Relaxed structures from a DFT study of Si substituting for Al at the coincidence interface of RuAl(110) with N-terminated TiN(111)

They can include metastable forms and reference structures, such as a clean host or a free molecule. Learned potentials proposed many of the starting structures, and made any amorphous part.

A periodic cell (Al77N84Ru78SiTi63), relaxed in r2SCAN with the first 68 atoms held:
303
Lattice="-2.9827 8.4365 0 -17.8964 -4.2182 0 0.0428 -0.6317 20.9972" pbc="T T T"
Ti -6.276 -0.769 17.341
Ti -1.321 0.802 17.264
Ti -15.205 1.019 17.34
Ti -4.257 1.421 17.283
Ti -18.213 1.636 17.342
Ti -11.225 5.445 17.327
Ti -3.301 6.458 17.33
Ti -16.229 -4.036 17.393
Ti -11.24 -2.417 17.398
Ti -17.233 -1.185 17.447
Ti -9.238 -0.168 17.371
Ti -12.188 0.432 17.402
Ti -7.21 2.055 17.411
Ti -16.2 3.789 17.416
Ti -5.223 4.242 17.444
Ti -8.235 4.855 17.353
Ti -6.272 7.06 17.384
Ti -14.247 -1.791 17.511
Ti -10.185 2.658 17.452
Ti -13.209 3.204 17.458
Ti -2.273 3.633 17.485
N -17.883 -4.485 18.329
N -19.894 1.172 18.316
N -3.921 3.05 18.325
N -17.866 3.3 18.32
N -6.909 3.782 18.322
N -18.877 -1.853 18.401
N -2.942 0.342 18.428
N -14.887 2.618 18.404
N -9.933 4.431 18.433
N -4.916 5.973 18.383
N -15.898 -2.361 18.492
N -10.828 -0.698 18.526
N -16.986 0.495 18.493
N -5.899 0.877 18.505
N -8.864 1.602 18.53
N -11.845 2.06 18.506
N -12.892 4.904 18.521
N -12.853 -2.908 18.565
N -7.933 -1.406 18.616
N -13.88 -0.031 18.613
N -7.905 6.545 18.618
Ru -12.301 -0.96 19.931
Ru -15.267 -0.964 19.99
Ru -9.402 -0.799 20.03
Ru -6.415 -0.804 19.986
Al -1.974 1.276 20.005
Ru -18.279 -0.886 20.083
Ru -3.489 -0.833 20.1
Al -13.861 1.266 20.127
Ru -9.4 3.31 20.069
Ru -12.399 3.364 20.076
Al -10.833 5.459 20.068
Al -16.813 -3.007 20.161
Al -10.811 -3.02 20.215
Al -19.839 1.221 20.199
Al -16.813 1.253 20.227
Al -10.934 1.277 20.153
Al -7.927 1.266 20.227
Al -4.974 1.277 20.187
Ru -18.278 3.332 20.22
Ru -3.528 3.348 20.229
Ru -15.349 3.351 20.187
Ru -6.46 3.392 20.171
Al -7.901 5.463 20.235
Al -4.966 5.511 20.235
Ru -3.383 7.598 20.181
Al -13.825 -3.034 20.267
Ru -18.413 -2.36 1.167
Ru -15.412 -2.362 1.22
Ru -12.383 -2.338 1.23
Al -16.876 -0.256 1.247
Al -13.911 -0.262 1.245
Ru -15.366 1.832 1.181
Ru -12.413 1.83 1.158
Ru -9.448 1.83 1.209
Ru -18.373 1.862 1.206
Ru -6.46 1.862 1.22
Ru -3.458 1.891 1.182
Al -13.865 3.969 1.246
Al -10.919 3.963 1.206
Ru -12.386 6.109 1.187
Ru -9.463 6.093 1.156
Ru -6.48 6.091 1.247
Ru -3.48 6.079 1.212
Al -10.931 -0.248 1.265
Al -7.913 -0.243 1.277
Al -4.968 -0.233 1.273
Al -2.029 -0.242 1.26
Al -19.901 3.967 1.308
Al -16.866 3.97 1.317
Al -7.98 3.969 1.277
Al -4.99 3.983 1.347
Al -1.935 3.982 1.266
Al -16.92 -2.361 3.324
Al -13.894 -2.363 3.349
Al -10.9 -2.364 3.347
Ru -15.402 -0.254 3.341
Ru -12.419 -0.258 3.343
Al -10.936 1.85 3.33
Al -19.873 1.866 3.342
Al -16.883 1.861 3.327
Al -13.902 1.855 3.321
Al -7.94 1.856 3.344
Al -4.949 1.865 3.341
Al -1.991 1.863 3.331
Ru -15.381 3.969 3.349
Ru -12.403 3.963 3.319
Ru -9.452 3.962 3.333
Al -10.925 6.074 3.336
Al -7.972 6.074 3.332
Al -4.965 6.076 3.346
Ru -9.425 -0.259 3.358
Ru -18.382 -0.25 3.352
Ru -6.451 -0.249 3.355
Ru -3.48 -0.244 3.358
Ru -18.382 3.973 3.37
Ru -6.469 3.964 3.377
Ru -3.459 3.968 3.371
Ru -3.492 8.192 3.357
Ru -15.402 -2.367 5.425
Al -10.925 -0.231 5.431
Ru -12.43 1.855 5.439
Ru -9.422 1.859 5.432
Al -13.899 3.937 5.44
Ru -9.446 6.072 5.447
Ru -6.463 6.077 5.443
Ru -18.406 -2.359 5.451
Ru -12.368 -2.372 5.488
Ru -9.458 -2.374 5.49
Al -16.902 -0.256 5.473
Al -13.905 -0.264 5.461
Al -7.928 -0.256 5.473
Al -4.971 -0.252 5.475
Al -2.006 -0.25 5.466
Ru -18.379 1.861 5.46
Ru -15.403 1.854 5.452
Ru -6.441 1.859 5.47
Ru -3.482 1.864 5.482
Al -19.885 3.968 5.459
Al -16.861 3.97 5.473
Al -10.945 3.96 5.463
Al -7.955 3.967 5.461
Al -4.953 3.971 5.475
Al -1.984 3.971 5.482
Ru -3.473 6.077 5.457
Al -16.915 -2.361 7.485
Al -13.927 -2.36 7.485
Si -10.867 -2.359 7.526
Al -13.944 1.846 7.536
Al -10.911 1.841 7.458
Al -7.915 1.848 7.523
Al -10.892 6.058 7.538
Al -7.978 6.064 7.522
Al -4.958 6.071 7.537
Ru -12.383 -0.304 7.587
Ru -9.443 -0.308 7.553
Ru -6.434 -0.268 7.644
Ru -3.505 -0.285 7.617
Ru -0.52 -0.276 7.572
Ru -18.416 -0.224 7.622
Ru -15.407 -0.247 7.59
Al -19.872 1.866 7.553
Al -16.902 1.871 7.551
Al -4.968 1.862 7.594
Al -2.02 1.855 7.557
Ru -18.367 3.964 7.577
Ru -15.339 4.011 7.628
Ru -12.464 3.98 7.609
Ru -9.439 3.956 7.584
Ru -6.442 3.992 7.592
Ru -3.473 3.994 7.644
Ru -12.433 -2.415 9.548
Al -19.908 4.009 9.528
Ru -18.386 -2.382 9.611
Ru -15.457 -2.353 9.586
Ru -9.438 -2.417 9.633
Al -16.922 -0.279 9.567
Al -13.896 -0.25 9.594
Al -10.884 -0.299 9.589
Al -7.957 -0.281 9.555
Al -2.053 -0.223 9.583
Ru -12.32 1.841 9.562
Ru -9.384 1.795 9.618
Al -10.888 3.916 9.613
Al -7.923 3.926 9.568
Al -4.911 3.916 9.643
Al -16.923 3.987 9.63
Al -5.017 -0.267 9.727
Ru -3.444 1.831 9.722
Ru -15.467 1.869 9.705
Ru -6.445 1.883 9.724
Al -1.978 3.926 9.677
Ru -18.468 1.942 9.807
Al -13.865 3.888 9.835
Ru -9.438 5.994 9.809
Ru -6.445 5.99 9.766
Ru -3.544 6.153 9.861
N -7.941 -1.338 11.183
N -0.005 -0.314 11.228
N -1.965 5.24 11.181
N -7.911 6.618 11.181
N -2.948 0.301 11.277
N -16.751 0.497 11.294
N -3.997 3.146 11.29
N -17.837 3.349 11.301
N -6.979 3.608 11.264
N -9.95 4.334 11.289
N -5.015 5.909 11.268
N -12.852 -2.958 11.438
N -18.852 -1.623 11.387
N -10.916 -0.754 11.433
N -5.911 0.777 11.364
N -14.855 2.839 11.393
N -12.895 4.868 11.359
N -15.872 -2.31 11.479
N -13.841 -0.179 11.477
N -8.934 1.434 11.475
N -11.923 2.166 11.47
Ti -13.564 1.574 12.316
Ti -2.632 2.004 12.337
Ti -16.502 2.176 12.347
Ti -5.657 2.551 12.345
Ti -19.488 2.783 12.289
Ti -14.516 -3.409 12.39
Ti -17.538 -2.798 12.383
Ti -9.567 -1.849 12.401
Ti -7.61 0.355 12.437
Ti -10.617 0.976 12.355
Ti -8.634 3.158 12.383
Ti -3.652 4.776 12.393
Ti -6.603 5.377 12.427
Ti -4.601 7.626 12.397
Ti -12.538 -1.253 12.455
Ti -15.523 -0.644 12.451
Ti -4.619 -0.235 12.467
Ti -18.534 -0.028 12.454
Ti -11.584 3.793 12.518
Ti -14.523 4.41 12.538
Ti -9.569 5.98 12.451
N -1.313 0.848 13.639
N -18.19 1.666 13.627
N -2.294 3.662 13.646
N -5.278 4.232 13.636
N -8.252 4.84 13.65
N -3.287 6.458 13.606
N -6.275 7.039 13.642
N -16.219 -4.011 13.666
N -11.217 -2.376 13.748
N -14.205 -1.804 13.738
N -17.196 -1.172 13.689
N -6.276 -0.791 13.685
N -9.246 -0.185 13.717
N -12.221 0.43 13.739
N -15.2 1.049 13.695
N -4.285 1.445 13.656
N -7.261 2.026 13.68
N -10.236 2.631 13.716
N -13.21 3.23 13.743
N -16.202 3.842 13.728
N -11.227 5.469 13.692
Ti -17.865 -4.541 14.816
Ti -2.968 0.265 14.841
Ti -15.88 -2.303 14.931
Ti -18.877 -1.708 14.867
Ti -7.903 -1.323 14.909
Ti -10.861 -0.722 14.928
Ti -13.873 -0.129 14.936
Ti -16.869 0.497 14.895
Ti -5.946 0.881 14.889
Ti -19.864 1.122 14.857
Ti -8.911 1.501 14.927
Ti -11.901 2.1 14.939
Ti -14.859 2.701 14.928
Ti -3.941 3.113 14.856
Ti -17.856 3.298 14.86
Ti -6.928 3.712 14.869
Ti -9.893 4.33 14.909
Ti -4.98 5.931 14.867
Ti -7.938 6.533 14.889
Ti -12.891 -2.902 14.976
Ti -12.873 4.946 14.955
N -1.641 -0.851 16.046
N -14.533 -3.432 16.126
N -17.535 -2.848 16.06
N -4.616 -0.256 16.103
N -18.537 -0.057 16.098
N -7.591 0.373 16.145
N -13.546 1.547 16.148
N -2.63 1.981 16.052
N -16.541 2.166 16.104
N -5.605 2.581 16.08
N -19.528 2.795 16.051
N -8.581 3.186 16.116
N -11.556 3.765 16.14
N -3.62 4.78 16.056
N -6.593 5.397 16.08
N -9.565 6.003 16.112
N -9.567 -1.827 16.155
N -12.555 -1.248 16.189
N -15.546 -0.674 16.165
N -10.563 0.977 16.159
N -14.529 4.364 16.156

A periodic cell (Al77N84Ru78SiTi63), relaxed in r2SCAN with the first 68 atoms held:
303
Lattice="-2.9827 8.4365 0 -17.8964 -4.2182 0 0.0428 -0.6317 20.9972" pbc="T T T"
Ti -6.276 -0.769 17.341
Ti -1.321 0.802 17.264
Ti -15.205 1.019 17.34
Ti -4.257 1.421 17.283
Ti -18.213 1.636 17.342
Ti -11.225 5.445 17.327
Ti -3.301 6.458 17.33
Ti -16.229 -4.036 17.393
Ti -11.24 -2.417 17.398
Ti -17.233 -1.185 17.447
Ti -9.238 -0.168 17.371
Ti -12.188 0.432 17.402
Ti -7.21 2.055 17.411
Ti -16.2 3.789 17.416
Ti -5.223 4.242 17.444
Ti -8.235 4.855 17.353
Ti -6.272 7.06 17.384
Ti -14.247 -1.791 17.511
Ti -10.185 2.658 17.452
Ti -13.209 3.204 17.458
Ti -2.273 3.633 17.485
N -17.883 -4.485 18.329
N -19.894 1.172 18.316
N -3.921 3.05 18.325
N -17.866 3.3 18.32
N -6.909 3.782 18.322
N -18.877 -1.853 18.401
N -2.942 0.342 18.428
N -14.887 2.618 18.404
N -9.933 4.431 18.433
N -4.916 5.973 18.383
N -15.898 -2.361 18.492
N -10.828 -0.698 18.526
N -16.986 0.495 18.493
N -5.899 0.877 18.505
N -8.864 1.602 18.53
N -11.845 2.06 18.506
N -12.892 4.904 18.521
N -12.853 -2.908 18.565
N -7.933 -1.406 18.616
N -13.88 -0.031 18.613
N -7.905 6.545 18.618
Ru -12.301 -0.96 19.931
Ru -15.267 -0.964 19.99
Ru -9.402 -0.799 20.03
Ru -6.415 -0.804 19.986
Al -1.974 1.276 20.005
Ru -18.279 -0.886 20.083
Ru -3.489 -0.833 20.1
Al -13.861 1.266 20.127
Ru -9.4 3.31 20.069
Ru -12.399 3.364 20.076
Al -10.833 5.459 20.068
Al -16.813 -3.007 20.161
Al -10.811 -3.02 20.215
Al -19.839 1.221 20.199
Al -16.813 1.253 20.227
Al -10.934 1.277 20.153
Al -7.927 1.266 20.227
Al -4.974 1.277 20.187
Ru -18.278 3.332 20.22
Ru -3.528 3.348 20.229
Ru -15.349 3.351 20.187
Ru -6.46 3.392 20.171
Al -7.901 5.463 20.235
Al -4.966 5.511 20.235
Ru -3.383 7.598 20.181
Al -13.825 -3.034 20.267
Ru -18.411 -2.352 1.168
Ru -15.411 -2.353 1.219
Ru -12.382 -2.329 1.228
Al -13.908 -0.254 1.246
Al -16.875 -0.249 1.245
Ru -15.364 1.839 1.183
Ru -12.412 1.839 1.159
Ru -9.447 1.839 1.209
Ru -18.371 1.87 1.208
Ru -6.458 1.869 1.219
Ru -3.455 1.899 1.182
Al -13.864 3.977 1.245
Al -10.917 3.971 1.204
Ru -12.384 6.116 1.184
Ru -9.46 6.102 1.154
Ru -6.477 6.099 1.247
Ru -3.478 6.087 1.212
Al -10.928 -0.24 1.262
Al -7.912 -0.235 1.278
Al -4.964 -0.225 1.272
Al -2.026 -0.234 1.259
Al -19.899 3.976 1.308
Al -16.865 3.978 1.317
Al -7.976 3.977 1.275
Al -4.987 3.991 1.347
Al -1.933 3.99 1.269
Al -16.912 -2.345 3.329
Al -13.897 -2.345 3.341
Al -10.897 -2.349 3.336
Ru -15.403 -0.233 3.339
Ru -12.409 -0.234 3.341
Al -19.87 1.883 3.341
Al -16.876 1.879 3.334
Al -13.899 1.87 3.329
Al -10.934 1.867 3.331
Al -7.932 1.871 3.341
Al -4.944 1.882 3.34
Al -1.986 1.88 3.33
Ru -15.377 3.978 3.348
Ru -12.398 3.972 3.316
Ru -9.446 3.978 3.33
Al -10.914 6.09 3.325
Al -7.966 6.09 3.332
Al -4.959 6.092 3.346
Ru -18.375 -0.233 3.356
Ru -9.424 -0.239 3.358
Ru -6.443 -0.233 3.352
Ru -3.475 -0.227 3.357
Ru -18.379 3.991 3.37
Ru -6.464 3.98 3.377
Ru -3.454 3.984 3.372
Ru -3.487 8.21 3.358
Ru -15.394 -2.341 5.437
Ru -12.394 -2.344 5.449
Ru -9.42 -2.345 5.445
Al -13.905 -0.253 5.431
Ru -9.417 1.882 5.42
Al -13.889 4.007 5.436
Ru -9.437 6.094 5.447
Ru -6.455 6.1 5.442
Ru -18.399 -2.332 5.45
Al -16.887 -0.224 5.477
Al -10.922 -0.226 5.455
Al -7.913 -0.226 5.468
Al -4.965 -0.229 5.474
Al -1.998 -0.224 5.466
Ru -18.372 1.885 5.457
Ru -15.369 1.884 5.489
Ru -12.446 1.881 5.466
Ru -6.433 1.883 5.471
Ru -3.477 1.888 5.48
Al -19.877 3.994 5.461
Al -16.859 3.989 5.471
Al -10.938 3.979 5.458
Al -7.946 3.989 5.459
Al -4.947 3.996 5.475
Al -1.977 3.997 5.485
Ru -3.466 6.103 5.459
Al -16.901 -2.318 7.479
Al -13.87 -2.326 7.498
Al -10.879 -2.342 7.539
Si -13.932 1.872 7.49
Al -10.859 1.871 7.459
Al -7.905 1.882 7.526
Al -10.922 6.079 7.528
Al -7.968 6.094 7.522
Al -4.948 6.102 7.537
Ru -3.496 -0.259 7.615
Ru -18.401 -0.195 7.625
Ru -15.37 -0.17 7.593
Ru -12.425 -0.181 7.575
Ru -9.406 -0.244 7.553
Ru -6.422 -0.244 7.646
Ru -0.511 -0.238 7.574
Al -19.867 1.902 7.554
Al -16.937 1.897 7.558
Al -4.961 1.888 7.594
Al -2.018 1.885 7.553
Ru -12.452 3.927 7.604
Ru -18.359 4.008 7.581
Ru -15.339 3.954 7.609
Ru -9.426 3.993 7.58
Ru -6.434 4.02 7.593
Ru -3.467 4.024 7.646
Ru -12.352 1.885 9.524
Al -19.908 4.049 9.533
Ru -12.45 -2.365 9.606
Ru -18.383 -2.326 9.603
Ru -15.462 -2.309 9.573
Al -10.885 -0.27 9.552
Al -16.894 -0.199 9.577
Al -13.887 -0.247 9.611
Al -7.94 -0.236 9.565
Al -2.038 -0.182 9.58
Ru -9.377 1.835 9.63
Ru -15.332 1.943 9.612
Al -10.877 3.942 9.599
Al -4.905 3.948 9.649
Al -16.908 4.024 9.637
Al -7.91 3.958 9.571
Ru -9.367 -2.375 9.696
Al -5.008 -0.236 9.728
Ru -6.435 1.914 9.726
Ru -3.439 1.859 9.719
Al -1.977 3.968 9.667
Ru -18.456 1.984 9.798
Al -13.855 4.002 9.806
Ru -9.428 6.022 9.807
Ru -6.435 6.028 9.765
Ru -3.537 6.193 9.871
N -7.938 -1.334 11.174
N -0.004 -0.335 11.235
N -1.956 5.234 11.188
N -7.914 6.609 11.184
N -2.953 0.302 11.272
N -3.996 3.147 11.293
N -17.831 3.346 11.305
N -6.981 3.6 11.27
N -9.948 4.325 11.283
N -5.015 5.893 11.268
N -18.854 -1.646 11.397
N -10.932 -0.769 11.398
N -16.793 0.453 11.355
N -5.912 0.774 11.36
N -14.872 2.818 11.386
N -12.905 4.865 11.37
N -12.867 -2.979 11.459
N -15.874 -2.329 11.477
N -13.862 -0.175 11.486
N -8.935 1.416 11.474
N -11.935 2.149 11.45
Ti -10.628 0.965 12.34
Ti -13.573 1.57 12.322
Ti -2.632 1.999 12.341
Ti -16.513 2.155 12.337
Ti -5.658 2.544 12.344
Ti -19.49 2.767 12.283
Ti -14.523 -3.423 12.404
Ti -17.536 -2.813 12.383
Ti -9.575 -1.857 12.414
Ti -7.609 0.346 12.445
Ti -8.635 3.148 12.381
Ti -3.656 4.768 12.397
Ti -6.606 5.37 12.423
Ti -4.602 7.617 12.393
Ti -12.542 -1.259 12.454
Ti -15.53 -0.659 12.457
Ti -4.619 -0.242 12.468
Ti -18.525 -0.046 12.467
Ti -11.59 3.779 12.503
Ti -14.533 4.394 12.545
Ti -9.568 5.972 12.453
N -1.316 0.836 13.641
N -18.197 1.655 13.633
N -5.281 4.227 13.638
N -8.254 4.832 13.649
N -3.288 6.451 13.607
N -6.277 7.033 13.639
N -16.221 -4.022 13.672
N -11.222 -2.38 13.743
N -14.209 -1.812 13.745
N -17.201 -1.189 13.7
N -6.279 -0.798 13.683
N -9.252 -0.192 13.714
N -12.223 0.423 13.736
N -15.203 1.039 13.702
N -4.289 1.439 13.657
N -7.263 2.019 13.68
N -10.241 2.622 13.709
N -13.212 3.221 13.74
N -2.3 3.653 13.652
N -16.203 3.83 13.732
N -11.23 5.46 13.688
Ti -17.865 -4.549 14.817
Ti -2.972 0.259 14.841
Ti -15.883 -2.31 14.934
Ti -18.883 -1.717 14.873
Ti -7.907 -1.328 14.906
Ti -10.864 -0.727 14.925
Ti -13.872 -0.136 14.936
Ti -16.869 0.49 14.899
Ti -5.951 0.875 14.888
Ti -19.867 1.114 14.861
Ti -8.917 1.494 14.925
Ti -11.902 2.094 14.934
Ti -14.863 2.694 14.931
Ti -3.945 3.106 14.86
Ti -17.855 3.288 14.864
Ti -6.93 3.706 14.867
Ti -9.9 4.325 14.904
Ti -4.984 5.927 14.867
Ti -7.941 6.528 14.887
Ti -12.892 -2.907 14.98
Ti -12.876 4.938 14.952
N -1.644 -0.854 16.047
N -14.533 -3.437 16.128
N -17.536 -2.853 16.062
N -4.617 -0.26 16.103
N -18.538 -0.062 16.101
N -7.593 0.369 16.145
N -13.547 1.544 16.148
N -2.633 1.976 16.054
N -16.542 2.161 16.106
N -5.609 2.578 16.081
N -19.53 2.791 16.052
N -8.584 3.183 16.114
N -11.558 3.762 16.139
N -3.622 4.776 16.058
N -6.595 5.394 16.079
N -9.567 5.999 16.11
N -9.568 -1.831 16.153
N -12.555 -1.25 16.189
N -15.545 -0.678 16.167
N -10.565 0.974 16.158
N -14.529 4.36 16.157

A periodic cell (Al77N84Ru78SiTi63), relaxed in r2SCAN with the first 68 atoms held:
303
Lattice="-2.9827 8.4365 0 -17.8964 -4.2182 0 0.0428 -0.6317 20.9972" pbc="T T T"
Ti -6.276 -0.769 17.341
Ti -1.321 0.802 17.264
Ti -15.205 1.019 17.34
Ti -4.257 1.421 17.283
Ti -18.213 1.636 17.342
Ti -11.225 5.445 17.327
Ti -3.301 6.458 17.33
Ti -16.229 -4.036 17.393
Ti -11.24 -2.417 17.398
Ti -17.233 -1.185 17.447
Ti -9.238 -0.168 17.371
Ti -12.188 0.432 17.402
Ti -7.21 2.055 17.411
Ti -16.2 3.789 17.416
Ti -5.223 4.242 17.444
Ti -8.235 4.855 17.353
Ti -6.272 7.06 17.384
Ti -14.247 -1.791 17.511
Ti -10.185 2.658 17.452
Ti -13.209 3.204 17.458
Ti -2.273 3.633 17.485
N -17.883 -4.485 18.329
N -19.894 1.172 18.316
N -3.921 3.05 18.325
N -17.866 3.3 18.32
N -6.909 3.782 18.322
N -18.877 -1.853 18.401
N -2.942 0.342 18.428
N -14.887 2.618 18.404
N -9.933 4.431 18.433
N -4.916 5.973 18.383
N -15.898 -2.361 18.492
N -10.828 -0.698 18.526
N -16.986 0.495 18.493
N -5.899 0.877 18.505
N -8.864 1.602 18.53
N -11.845 2.06 18.506
N -12.892 4.904 18.521
N -12.853 -2.908 18.565
N -7.933 -1.406 18.616
N -13.88 -0.031 18.613
N -7.905 6.545 18.618
Ru -12.301 -0.96 19.931
Ru -15.267 -0.964 19.99
Ru -9.402 -0.799 20.03
Ru -6.415 -0.804 19.986
Al -1.974 1.276 20.005
Ru -18.279 -0.886 20.083
Ru -3.489 -0.833 20.1
Al -13.861 1.266 20.127
Ru -9.4 3.31 20.069
Ru -12.399 3.364 20.076
Al -10.833 5.459 20.068
Al -16.813 -3.007 20.161
Al -10.811 -3.02 20.215
Al -19.839 1.221 20.199
Al -16.813 1.253 20.227
Al -10.934 1.277 20.153
Al -7.927 1.266 20.227
Al -4.974 1.277 20.187
Ru -18.278 3.332 20.22
Ru -3.528 3.348 20.229
Ru -15.349 3.351 20.187
Ru -6.46 3.392 20.171
Al -7.901 5.463 20.235
Al -4.966 5.511 20.235
Ru -3.383 7.598 20.181
Al -13.825 -3.034 20.267
Ru -18.414 -2.352 1.169
Ru -15.413 -2.356 1.22
Ru -12.384 -2.332 1.228
Al -16.875 -0.251 1.244
Al -13.911 -0.256 1.245
Ru -15.366 1.838 1.181
Ru -12.414 1.837 1.158
Ru -9.448 1.838 1.208
Ru -18.373 1.868 1.207
Ru -6.46 1.868 1.22
Ru -3.457 1.898 1.184
Al -13.866 3.976 1.246
Al -10.92 3.97 1.206
Ru -12.386 6.116 1.185
Ru -9.463 6.1 1.155
Ru -6.48 6.099 1.247
Ru -3.48 6.086 1.213
Al -10.931 -0.241 1.264
Al -7.914 -0.236 1.278
Al -4.968 -0.226 1.271
Al -2.029 -0.235 1.26
Al -19.901 3.974 1.307
Al -16.866 3.976 1.319
Al -7.978 3.977 1.276
Al -4.992 3.99 1.346
Al -1.937 3.988 1.268
Al -13.9 -2.351 3.339
Al -10.901 -2.351 3.338
Al -16.926 -2.349 3.335
Ru -15.406 -0.243 3.339
Ru -12.416 -0.241 3.343
Al -19.876 1.878 3.342
Al -16.886 1.874 3.327
Al -13.904 1.865 3.321
Al -10.936 1.865 3.328
Al -7.938 1.871 3.341
Al -4.945 1.881 3.348
Al -1.991 1.878 3.342
Ru -12.407 3.972 3.32
Ru -9.451 3.977 3.331
Al -10.918 6.088 3.328
Al -7.969 6.089 3.333
Al -4.967 6.092 3.347
Ru -18.379 -0.24 3.35
Ru -9.427 -0.241 3.359
Ru -6.447 -0.234 3.353
Ru -3.483 -0.223 3.356
Ru -18.386 3.986 3.372
Ru -15.378 3.977 3.353
Ru -6.469 3.979 3.377
Ru -3.463 3.979 3.37
Ru -3.49 8.209 3.357
Ru -9.427 -2.351 5.445
Ru -15.406 -2.344 5.425
Ru -12.401 -2.349 5.446
Al -2.006 -0.25 5.441
Ru -15.409 1.876 5.448
Ru -12.431 1.875 5.43
Ru -9.42 1.876 5.425
Ru -9.439 6.091 5.45
Ru -6.464 6.096 5.448
Ru -18.44 -2.334 5.496
Al -16.908 -0.235 5.47
Al -13.914 -0.238 5.458
Al -10.925 -0.234 5.456
Al -7.916 -0.233 5.47
Al -4.967 -0.228 5.474
Ru -18.383 1.887 5.462
Ru -6.436 1.878 5.467
Ru -3.453 1.885 5.532
Al -19.894 3.997 5.462
Al -16.87 3.991 5.476
Al -13.9 3.98 5.473
Al -10.94 3.977 5.461
Al -7.951 3.984 5.459
Al -4.951 3.988 5.472
Al -1.986 4.018 5.45
Ru -3.476 6.101 5.465
Al -16.884 -2.333 7.478
Al -13.893 -2.335 7.495
Al -10.88 -2.348 7.542
Al -13.956 1.87 7.532
Al -10.897 1.864 7.454
Al -7.909 1.877 7.525
Si -2.04 1.879 7.539
Al -10.922 6.078 7.529
Al -7.967 6.096 7.525
Al -4.953 6.1 7.538
Ru -6.42 -0.25 7.649
Ru -18.45 -0.229 7.6
Ru -15.42 -0.224 7.589
Ru -12.412 -0.232 7.587
Ru -9.407 -0.246 7.554
Ru -3.48 -0.219 7.609
Ru -0.551 -0.204 7.572
Al -19.888 1.9 7.554
Al -16.922 1.885 7.554
Al -5.002 1.886 7.594
Ru -18.385 3.994 7.583
Ru -15.38 3.989 7.635
Ru -12.432 3.955 7.62
Ru -9.426 3.986 7.581
Ru -6.436 4.02 7.591
Ru -3.457 3.982 7.631
Ru -18.454 -2.309 9.53
Al -19.94 4.063 9.537
Ru -12.465 -2.378 9.614
Ru -15.473 -2.321 9.587
Al -10.879 -0.292 9.559
Al -16.942 -0.239 9.563
Al -13.907 -0.217 9.593
Al -7.942 -0.247 9.563
Al -2.061 -0.213 9.599
Ru -9.383 1.826 9.626
Ru -12.317 1.869 9.567
Al -10.872 3.941 9.608
Al -7.917 3.949 9.57
Al -4.909 3.942 9.637
Al -16.938 4.012 9.639
Ru -9.375 -2.386 9.7
Al -5.001 -0.235 9.735
Ru -15.468 1.887 9.71
Ru -6.44 1.909 9.731
Ru -3.416 1.868 9.663
Al -2 3.993 9.675
Ru -18.489 1.974 9.786
Al -13.875 3.943 9.79
Ru -9.426 6.02 9.809
Ru -6.445 6.019 9.763
Ru -3.547 6.187 9.861
N -7.934 -1.336 11.177
N -1.955 5.244 11.192
N -7.912 6.61 11.185
N -2.984 8.082 11.247
N -2.961 0.305 11.264
N -16.752 0.484 11.312
N -3.987 3.14 11.27
N -17.836 3.342 11.306
N -6.977 3.604 11.266
N -9.942 4.33 11.288
N -5.015 5.899 11.272
N -18.84 -1.646 11.373
N -10.926 -0.769 11.408
N -5.902 0.776 11.361
N -14.859 2.838 11.396
N -12.9 4.864 11.367
N -12.87 -2.969 11.465
N -15.871 -2.323 11.484
N -13.844 -0.187 11.477
N -8.93 1.421 11.472
N -11.92 2.153 11.472
Ti -10.616 0.963 12.349
Ti -13.567 1.571 12.311
Ti -2.629 1.999 12.328
Ti -5.65 2.547 12.342
Ti -19.477 2.771 12.299
Ti -14.519 -3.42 12.41
Ti -17.54 -2.814 12.36
Ti -9.569 -1.854 12.414
Ti -7.603 0.35 12.441
Ti -16.5 2.167 12.355
Ti -8.63 3.15 12.383
Ti -3.648 4.772 12.391
Ti -6.602 5.37 12.422
Ti -4.593 7.61 12.403
Ti -12.538 -1.255 12.464
Ti -15.522 -0.653 12.453
Ti -4.615 -0.239 12.471
Ti -18.518 -0.042 12.453
Ti -11.585 3.784 12.51
Ti -14.519 4.401 12.534
Ti -9.563 5.974 12.456
N -1.312 0.84 13.634
N -18.189 1.654 13.631
N -2.291 3.654 13.642
N -5.275 4.227 13.634
N -3.286 6.447 13.611
N -6.274 7.033 13.641
N -16.22 -4.021 13.672
N -11.216 -2.379 13.749
N -14.206 -1.809 13.745
N -17.198 -1.185 13.687
N -6.276 -0.795 13.685
N -9.247 -0.19 13.715
N -12.22 0.426 13.738
N -15.199 1.042 13.698
N -4.283 1.442 13.653
N -7.258 2.021 13.678
N -10.236 2.625 13.714
N -13.209 3.225 13.743
N -16.201 3.835 13.736
N -8.25 4.833 13.65
N -11.225 5.463 13.692
Ti -17.864 -4.546 14.815
Ti -2.969 0.262 14.84
Ti -15.883 -2.309 14.931
Ti -18.877 -1.716 14.864
Ti -7.904 -1.325 14.908
Ti -10.86 -0.724 14.929
Ti -13.874 -0.134 14.936
Ti -16.869 0.491 14.898
Ti -5.947 0.878 14.887
Ti -19.865 1.112 14.858
Ti -8.912 1.496 14.926
Ti -11.9 2.094 14.937
Ti -14.86 2.697 14.929
Ti -3.939 3.107 14.855
Ti -17.854 3.286 14.866
Ti -6.927 3.707 14.867
Ti -9.895 4.327 14.908
Ti -4.982 5.925 14.867
Ti -7.937 6.529 14.888
Ti -12.89 -2.906 14.98
Ti -12.872 4.942 14.954
N -1.642 -0.854 16.046
N -14.533 -3.436 16.127
N -17.535 -2.853 16.061
N -4.615 -0.259 16.103
N -18.537 -0.062 16.098
N -7.59 0.371 16.145
N -13.546 1.545 16.149
N -2.63 1.978 16.051
N -16.54 2.162 16.106
N -5.604 2.579 16.079
N -19.529 2.791 16.051
N -8.581 3.184 16.115
N -11.556 3.763 16.14
N -3.619 4.776 16.056
N -6.593 5.394 16.08
N -9.565 6 16.111
N -9.566 -1.83 16.155
N -12.554 -1.25 16.189
N -15.545 -0.678 16.166
N -10.563 0.976 16.159
N -14.527 4.36 16.157
